Relaxed structures: Pb(001) on HfN(001) (rock salt structure)

The metal film is strained to fit the substrate, and the learned potential PET-MAD placed it. DFT then relaxed the substrate's upper half and the film's two nearest planes, with the rest of the film rigid.

The interface (36 Hf, 36 N and 32 Pb atoms), relaxed in r2SCAN+rVV10:
104
Lattice="9.5779 0 0 0 9.5779 0 0 0 28.8487" pbc="T T F"
N 1.596 1.596 5.5
N 4.789 1.596 5.5
N 7.982 1.596 5.5
N 1.596 4.788 5.5
N 4.789 4.788 5.5
N 7.982 4.788 5.5
N 1.596 7.981 5.5
N 4.789 7.981 5.5
N 7.982 7.981 5.5
Hf 0 0 5.663
Hf 3.193 0 5.663
Hf 6.385 0 5.663
Hf 0 3.192 5.663
Hf 3.193 3.192 5.663
Hf 6.385 3.192 5.663
Hf 0 6.385 5.663
Hf 3.193 6.385 5.663
Hf 6.385 6.385 5.663
N 0 0 7.816
N 3.193 0 7.816
N 6.385 0 7.816
Hf 1.596 1.596 7.816
Hf 4.789 1.596 7.816
Hf 7.981 1.596 7.816
N 0 3.193 7.816
N 3.193 3.193 7.816
N 6.385 3.193 7.816
Hf 1.596 4.789 7.816
Hf 4.789 4.789 7.816
Hf 7.981 4.789 7.816
N 0 6.385 7.816
N 3.193 6.385 7.816
N 6.385 6.385 7.816
Hf 1.596 7.981 7.816
Hf 4.789 7.981 7.816
Hf 7.981 7.981 7.816
Hf 0.001 -0.001 10.046
Hf 3.194 0.004 10.042
Hf 6.386 -0.001 10.046
Hf 0.001 3.194 10.047
Hf 3.194 3.189 10.041
Hf 6.386 3.194 10.046
Hf 3.194 6.386 10.043
Hf 6.391 6.386 10.044
Hf 9.575 6.386 10.04
N 1.598 1.597 10.176
N 4.79 1.597 10.189
N 7.981 1.596 10.152
N 1.596 4.788 10.153
N 4.792 4.787 10.158
N 7.982 4.79 10.181
N 1.595 7.984 10.155
N 4.793 7.985 10.158
N 7.983 7.981 10.184
N 3.205 6.388 12.216
N 6.397 0.009 12.274
N 9.568 0.018 12.261
N 3.195 3.201 12.258
N 6.399 3.184 12.271
N 9.566 3.175 12.257
N 0.008 6.386 12.253
N 6.375 6.386 12.264
N 3.195 9.57 12.261
Hf 1.607 1.598 12.396
Hf 4.773 1.598 12.403
Hf 7.981 1.596 12.36
Hf 1.597 4.789 12.374
Hf 4.793 4.785 12.378
Hf 7.99 4.802 12.402
Hf 1.596 7.982 12.375
Hf 4.794 7.986 12.377
Hf 7.991 7.967 12.404
Pb 3.07 6.364 14.918
Pb 0.605 3.947 15.232
Pb 7.825 6.352 15.338
Pb 0.603 8.756 15.257
Pb 3.017 1.567 15.358
Pb 5.435 3.932 15.35
Pb 5.442 8.775 15.368
Pb 7.861 1.572 15.501
Pb 3.022 3.973 17.64
Pb 0.637 6.351 17.582
Pb 5.413 6.356 17.719
Pb 3.022 8.738 17.664
Pb 0.614 1.568 17.944
Pb 5.427 1.565 18.023
Pb 7.815 3.942 17.964
Pb 7.817 8.765 17.982
Pb 3.041 1.569 20.605
Pb 7.83 1.569 20.605
Pb 0.647 3.963 20.605
Pb 5.435 3.963 20.605
Pb 3.041 6.358 20.605
Pb 7.83 6.358 20.605
Pb 0.647 8.752 20.605
Pb 5.435 8.752 20.605
Pb 0.647 1.569 23.082
Pb 5.435 1.569 23.082
Pb 3.041 3.963 23.082
Pb 7.83 3.963 23.082
Pb 0.647 6.358 23.082
Pb 5.435 6.358 23.082
Pb 3.041 8.752 23.082
Pb 7.83 8.752 23.082

The substrate's slab alone (36 Hf and 36 N atoms), relaxed in r2SCAN+rVV10:
72
Lattice="9.5779 0 0 0 9.5779 0 0 0 28.8487" pbc="T T F"
N 1.596 1.596 5.5
N 4.789 1.596 5.5
N 7.982 1.596 5.5
N 1.596 4.788 5.5
N 4.789 4.788 5.5
N 7.982 4.788 5.5
N 1.596 7.981 5.5
N 4.789 7.981 5.5
N 7.982 7.981 5.5
Hf 0 0 5.663
Hf 3.193 0 5.663
Hf 6.385 0 5.663
Hf 0 3.192 5.663
Hf 3.193 3.192 5.663
Hf 6.385 3.192 5.663
Hf 0 6.385 5.663
Hf 3.193 6.385 5.663
Hf 6.385 6.385 5.663
N 0 0 7.816
N 3.193 0 7.816
N 6.385 0 7.816
Hf 1.596 1.596 7.816
Hf 4.789 1.596 7.816
Hf 7.981 1.596 7.816
N 0 3.193 7.816
N 3.193 3.193 7.816
N 6.385 3.193 7.816
Hf 1.596 4.789 7.816
Hf 4.789 4.789 7.816
Hf 7.981 4.789 7.816
N 0 6.385 7.816
N 3.193 6.385 7.816
N 6.385 6.385 7.816
Hf 1.596 7.981 7.816
Hf 4.789 7.981 7.816
Hf 7.981 7.981 7.816
Hf 0 0 10.054
Hf 3.192 0 10.054
Hf 6.385 0 10.054
N 1.596 1.596 10.097
N 4.789 1.596 10.097
N 7.981 1.596 10.097
Hf 0 3.192 10.054
Hf 3.192 3.192 10.054
Hf 6.385 3.192 10.054
N 1.596 4.789 10.097
N 4.789 4.789 10.097
N 7.981 4.789 10.097
Hf 0 6.385 10.054
Hf 3.192 6.385 10.054
Hf 6.385 6.385 10.054
N 1.596 7.981 10.097
N 4.789 7.981 10.097
N 7.981 7.981 10.097
Hf 1.597 1.596 12.231
Hf 4.789 1.596 12.231
Hf 7.982 1.596 12.231
Hf 1.597 4.789 12.231
Hf 4.789 4.789 12.231
Hf 7.982 4.789 12.231
Hf 1.597 7.981 12.231
Hf 4.789 7.981 12.231
Hf 7.982 7.981 12.231
N 0 0 12.382
N 3.193 0 12.382
N 6.385 0 12.382
N 0 3.192 12.382
N 3.193 3.192 12.382
N 6.385 3.192 12.382
N 0 6.385 12.382
N 3.193 6.385 12.382
N 6.385 6.385 12.382

The strained film alone (32 Pb atoms), relaxed in r2SCAN+rVV10:
32
Lattice="9.5779 0 0 0 9.5779 0 0 0 28.8487" pbc="T T F"
Pb 3.002 1.556 14.293
Pb 7.791 1.556 14.293
Pb 0.607 3.95 14.293
Pb 5.396 3.95 14.293
Pb 3.002 6.345 14.293
Pb 7.791 6.345 14.293
Pb 0.607 8.739 14.293
Pb 5.396 8.739 14.293
Pb 0.607 1.555 16.723
Pb 5.396 1.555 16.723
Pb 3.001 3.95 16.723
Pb 7.79 3.95 16.723
Pb 0.607 6.344 16.723
Pb 5.396 6.344 16.723
Pb 3.001 8.739 16.723
Pb 7.79 8.739 16.723
Pb 3 1.559 19.636
Pb 7.789 1.559 19.636
Pb 0.606 3.953 19.636
Pb 5.395 3.953 19.636
Pb 3 6.348 19.636
Pb 7.789 6.348 19.636
Pb 0.606 8.742 19.636
Pb 5.395 8.742 19.636
Pb 0.606 1.559 22.113
Pb 5.395 1.559 22.113
Pb 3 3.953 22.113
Pb 7.789 3.953 22.113
Pb 0.606 6.348 22.113
Pb 5.395 6.348 22.113
Pb 3 8.742 22.113
Pb 7.789 8.742 22.113
